Relaxed structures: R-3c NdAlO3(11-20) on I4/mcm Ba3SiO5(112)

2 cells of NdAlO3(11-20) on 1 of Ba3SiO5(112), with [2-201] along [11-1]; the film is strained by +1.6% and −2.9% in the plane and −0.2% along its normal. The learned potential PET-MAD placed the film on the substrate, for up to three pairs of terminations. DFT then relaxed up to 6 Å on each side of the interface, with the rest of the substrate held and the rest of the film rigid, and the same atoms of each slab alone.

The interface (28 Al, 30 Ba, 28 Nd, 134 O and 10 Si atoms), relaxed in r2SCAN+rVV10:
230
Lattice="7.6082 0 0 0 10.2555 0 0 0 51.84" pbc="T T F"
Ba 6.885 0.659 6.647
O 4.858 2.615 6.843
Ba 4.019 5.112 6.805
Ba 0.96 7.552 7.787
O 6.074 8.958 7.752
O 6.083 6.344 7.901
O 3.689 7.572 7.92
O 1.148 0.052 8.106
O 1.861 5.057 8.062
Si 5.233 2.584 8.422
Si 5.267 7.684 8.353
O 6.857 2.461 8.607
Ba 1.876 2.54 8.689
O 4.534 1.314 9.181
O 4.634 3.926 9.15
O 5.251 7.791 9.997
Ba 3.133 9.604 10.042
Ba 6.911 5.059 10.188
Ba 3.138 5.839 10.259
Ba 6.909 10.253 10.265
O 0.89 7.673 10.429
O 1.75 1.252 11.385
O 1.756 3.869 11.382
Ba 4.349 2.553 11.61
O 7.036 2.576 11.795
O 4.848 0 12.077
Si 1.044 2.564 12.077
O 4.848 5.128 12.077
Si 1.044 7.692 12.077
O 2.656 7.692 12.384
Ba 5.32 7.692 12.594
O 0.318 6.378 12.74
O 0.318 9.005 12.74
O 1.203 2.564 13.71
Ba 2.772 0 13.971
Ba 6.576 0.7 13.971
Ba 6.576 4.428 13.971
Ba 2.772 5.128 13.971
O 4.342 2.564 14.232
O 5.227 6.378 15.202
O 5.227 9.005 15.202
Ba 0.225 7.692 15.348
O 2.888 7.692 15.558
O 0.696 0 15.865
Si 4.5 2.564 15.865
O 0.696 5.128 15.865
Si 4.5 7.692 15.865
O 6.112 2.564 16.172
Ba 1.168 2.564 16.382
O 3.773 1.25 16.528
O 3.773 3.877 16.528
O 4.659 7.692 17.498
Ba 6.228 0 17.759
Ba 6.228 5.128 17.759
Ba 2.424 5.827 17.759
Ba 2.424 9.556 17.759
O 0.19 7.692 18.02
O 1.075 1.25 18.99
O 1.075 3.877 18.99
Ba 3.681 2.564 19.136
O 6.344 2.564 19.346
O 4.193 0.028 19.656
Si 0.348 2.57 19.663
O 4.131 5.073 19.684
Si 0.33 7.67 19.651
O 1.95 7.672 19.912
Ba 4.656 7.724 20.218
O 7.218 6.351 20.288
O 7.208 8.958 20.353
O 0.562 2.596 21.285
Ba 1.938 10.182 21.292
Ba 5.932 4.422 21.497
Ba 2.032 5.326 21.565
Ba 5.937 0.629 21.861
O 4.597 6.364 22.7
O 3.493 1.288 22.754
O 2.339 7.798 22.932
O 4.763 8.906 23.072
O 3.255 3.866 23.297
Ba 7.321 7.796 23.263
O 0.492 0.067 23.478
O 7.466 5.215 23.499
Si 3.867 7.604 23.451
Si 3.964 2.472 23.735
O 5.587 2.66 23.658
Ba 0.734 2.827 24.051
Ba 5.218 5.042 24.826
Ba 2.588 9.919 24.802
O 3.849 7.419 25.103
O 3.429 2.147 25.26
O 1.371 3.268 26.929
O 1.451 8.452 26.907
O 5.566 1.218 27.029
O 5.615 6.278 27.035
Nd 3.53 7.349 27.466
Nd 3.507 2.244 27.555
O 3.537 4.771 27.71
O 3.485 9.922 27.719
Nd 7.294 2.211 28.097
Al 1.622 4.615 28.106
Nd 7.341 7.371 28.067
Al 5.367 10.081 28.131
Al 5.383 4.932 28.217
Al 1.629 9.759 28.156
O 7.293 4.765 28.276
O 7.309 9.9 28.253
O 1.755 1.135 29.034
O 1.769 6.272 28.954
O 5.229 8.415 28.981
O 5.238 3.301 29.077
O 1.734 3.712 29.632
O 1.717 8.83 29.646
O 5.286 0.703 29.675
O 5.274 5.845 29.698
O 7.308 2.218 30.511
O 7.308 7.345 30.474
Al 1.629 2.225 30.675
Al 5.37 2.207 30.689
Nd 7.304 4.774 30.744
Al 5.371 7.343 30.678
Al 1.63 7.353 30.675
Nd 3.497 9.908 30.748
Nd 7.306 9.914 30.738
Nd 3.493 4.772 30.756
O 3.498 2.213 30.949
O 3.497 7.349 30.943
O 1.485 0.792 31.867
O 5.517 3.645 31.876
O 1.484 5.918 31.852
O 5.52 8.778 31.855
O 5.544 1.096 32.199
O 1.456 3.35 32.184
O 5.548 6.232 32.201
O 1.45 8.471 32.187
O 3.5 4.78 33.185
O 3.5 9.908 33.185
Nd 3.498 2.218 33.373
Nd 7.302 2.219 33.368
Al 1.598 4.783 33.37
Al 5.402 4.783 33.371
Nd 3.498 7.345 33.373
Nd 7.302 7.347 33.368
Al 1.598 9.91 33.37
Al 5.402 9.91 33.371
O 7.304 4.786 33.556
O 7.304 9.914 33.556
O 1.704 0.966 34.643
O 5.303 3.472 34.644
O 1.704 6.094 34.643
O 5.303 8.6 34.644
O 5.298 0.907 34.751
O 1.701 3.53 34.75
O 5.298 6.035 34.751
O 1.701 8.658 34.75
O 7.304 2.217 35.837
O 7.304 7.344 35.837
Al 1.598 2.219 36.023
Al 5.402 2.219 36.023
Nd 3.498 4.783 36.021
Nd 7.302 4.782 36.025
Al 1.598 7.346 36.023
Al 5.402 7.346 36.023
Nd 3.498 9.911 36.021
Nd 7.302 9.909 36.025
O 3.5 2.222 36.208
O 3.5 7.35 36.208
O 1.499 0.908 37.296
O 5.508 3.53 37.295
O 1.499 6.036 37.296
O 5.508 8.658 37.295
O 5.505 0.966 37.402
O 1.494 3.471 37.403
O 5.505 6.094 37.402
O 1.494 8.598 37.403
O 3.5 4.78 38.49
O 3.5 9.908 38.49
Nd 3.498 2.218 38.678
Nd 7.302 2.219 38.673
Al 1.598 4.783 38.675
Al 5.402 4.783 38.676
Nd 3.498 7.345 38.678
Nd 7.302 7.347 38.673
Al 1.598 9.91 38.675
Al 5.402 9.91 38.676
O 7.304 4.786 38.861
O 7.304 9.914 38.861
O 1.7 1.056 39.893
O 5.306 3.381 39.893
O 1.7 6.184 39.893
O 5.306 8.508 39.893
O 5.31 0.826 40.143
O 1.688 3.609 40.143
O 5.31 5.954 40.143
O 1.688 8.737 40.143
O 7.304 2.217 41.256
Nd 7.301 4.781 41.348
O 7.304 7.344 41.256
Nd 7.301 9.908 41.348
Al 1.606 2.221 41.376
Al 5.395 2.214 41.376
Nd 3.498 4.781 41.369
Al 1.606 7.349 41.376
Al 5.395 7.342 41.376
Nd 3.498 9.909 41.369
O 3.5 2.22 41.497
O 3.5 7.348 41.497
O 1.538 0.787 42.471
O 5.465 3.648 42.472
O 1.538 5.915 42.471
O 5.465 8.776 42.472
O 5.459 1.059 42.974
O 1.54 3.375 42.974
O 5.459 6.187 42.974
O 1.54 8.503 42.974
Al 5.423 4.599 43.975
O 3.498 4.781 44.028
Al 1.578 4.964 43.973
Al 5.423 9.726 43.975
O 3.498 9.909 44.028
Al 1.578 10.092 43.973
Nd 3.498 2.216 44.141
Nd 3.498 7.344 44.141
Nd 7.302 2.216 44.21
O 7.304 4.781 44.18
Nd 7.302 7.344 44.21
O 7.304 9.909 44.18
O 1.623 1.238 45.117
O 5.375 3.198 45.119
O 1.623 6.366 45.117
O 5.375 8.326 45.119

The strained slab of R-3c NdAlO3(11-20) alone (28 Al, 28 Nd and 84 O atoms), relaxed in r2SCAN+rVV10:
140
Lattice="7.6082 0 0 0 10.2555 0 0 0 32" pbc="T T F"
O 5.411 1.271 7.002
O 1.543 3.179 7.001
O 5.411 6.398 7.002
O 1.543 8.307 7.001
Nd 3.477 2.224 7.905
O 3.477 4.787 7.907
Nd 3.477 7.352 7.905
O 3.477 9.915 7.906
Nd 7.281 2.224 7.98
Nd 7.281 7.351 7.98
Al 1.604 4.602 8.099
O 7.281 4.789 8.105
Al 5.35 4.975 8.099
Al 1.604 9.729 8.099
O 7.281 9.916 8.105
Al 5.35 10.102 8.099
O 1.652 1.099 9.06
O 5.304 3.349 9.061
O 1.653 6.227 9.06
O 5.303 8.477 9.061
O 5.297 0.747 9.636
O 1.655 3.702 9.636
O 5.297 5.875 9.636
O 1.655 8.829 9.636
O 7.281 2.222 10.498
O 7.281 7.35 10.497
Al 1.566 2.222 10.673
Al 5.387 2.227 10.673
Nd 3.477 4.788 10.71
Nd 7.281 4.788 10.673
Al 1.566 7.35 10.673
Al 5.387 7.354 10.673
Nd 3.477 9.916 10.71
Nd 7.281 9.916 10.673
O 3.477 2.226 10.821
O 3.477 7.354 10.822
O 1.47 0.789 11.848
O 5.488 3.659 11.849
O 1.469 5.917 11.848
O 5.488 8.787 11.849
O 5.498 1.111 12.177
O 1.452 3.337 12.178
O 5.498 6.239 12.177
O 1.452 8.464 12.177
O 3.477 4.786 13.162
O 3.477 9.913 13.162
Nd 3.475 2.223 13.349
Nd 7.279 2.224 13.345
Al 1.575 4.788 13.347
Al 5.379 4.788 13.347
Nd 3.475 7.351 13.349
Nd 7.279 7.352 13.345
Al 1.575 9.916 13.347
Al 5.379 9.916 13.347
O 7.281 4.791 13.533
O 7.281 9.919 13.533
O 1.681 0.972 14.619
O 5.28 3.477 14.62
O 1.681 6.099 14.619
O 5.28 8.605 14.62
O 5.275 0.912 14.727
O 1.677 3.535 14.726
O 5.275 6.04 14.727
O 1.677 8.663 14.726
O 7.281 2.222 15.814
O 7.281 7.35 15.814
Al 1.575 2.224 16
Al 5.379 2.224 15.999
Nd 3.475 4.788 15.997
Nd 7.279 4.787 16.002
Al 1.575 7.352 16
Al 5.379 7.352 15.999
Nd 3.475 9.916 15.997
Nd 7.279 9.914 16.002
O 3.477 2.227 16.185
O 3.477 7.355 16.185
O 1.476 0.913 17.273
O 5.485 3.535 17.271
O 1.476 6.041 17.273
O 5.485 8.663 17.271
O 5.482 0.971 17.379
O 1.471 3.476 17.38
O 5.482 6.099 17.379
O 1.471 8.604 17.38
O 3.477 4.786 18.466
O 3.477 9.913 18.466
Nd 7.279 2.224 18.649
Nd 7.279 7.352 18.649
Nd 3.475 2.223 18.654
Al 1.575 4.788 18.652
Al 5.379 4.788 18.652
Nd 3.475 7.351 18.654
Al 1.575 9.916 18.652
Al 5.379 9.916 18.652
O 7.281 4.791 18.837
O 7.281 9.919 18.837
O 1.676 1.061 19.869
O 5.283 3.386 19.869
O 1.676 6.189 19.869
O 5.283 8.514 19.869
O 5.287 0.832 20.119
O 1.664 3.615 20.119
O 5.287 5.959 20.119
O 1.664 8.742 20.119
O 7.281 2.222 21.233
O 7.281 7.35 21.233
Nd 3.475 4.786 21.346
Nd 7.278 4.786 21.324
Nd 3.475 9.914 21.346
Nd 7.278 9.914 21.324
Al 1.583 2.227 21.352
Al 5.372 2.219 21.352
Al 5.372 7.347 21.352
Al 1.583 7.354 21.352
O 3.476 2.225 21.473
O 3.476 7.353 21.473
O 1.514 0.792 22.448
O 5.441 3.653 22.448
O 1.514 5.92 22.448
O 5.441 8.781 22.448
O 1.516 3.38 22.95
O 1.516 8.508 22.95
O 5.436 1.065 22.95
O 5.436 6.192 22.95
Al 1.554 4.969 23.95
Al 1.554 10.097 23.95
Al 5.399 4.604 23.951
O 3.475 4.786 24.005
Al 5.399 9.732 23.951
O 3.475 9.914 24.005
Nd 3.475 2.222 24.117
Nd 3.475 7.349 24.117
Nd 7.279 2.222 24.186
O 7.281 4.786 24.157
Nd 7.279 7.349 24.186
O 7.281 9.914 24.157
O 1.599 1.244 25.094
O 5.352 3.203 25.096
O 1.599 6.371 25.094
O 5.352 8.331 25.096
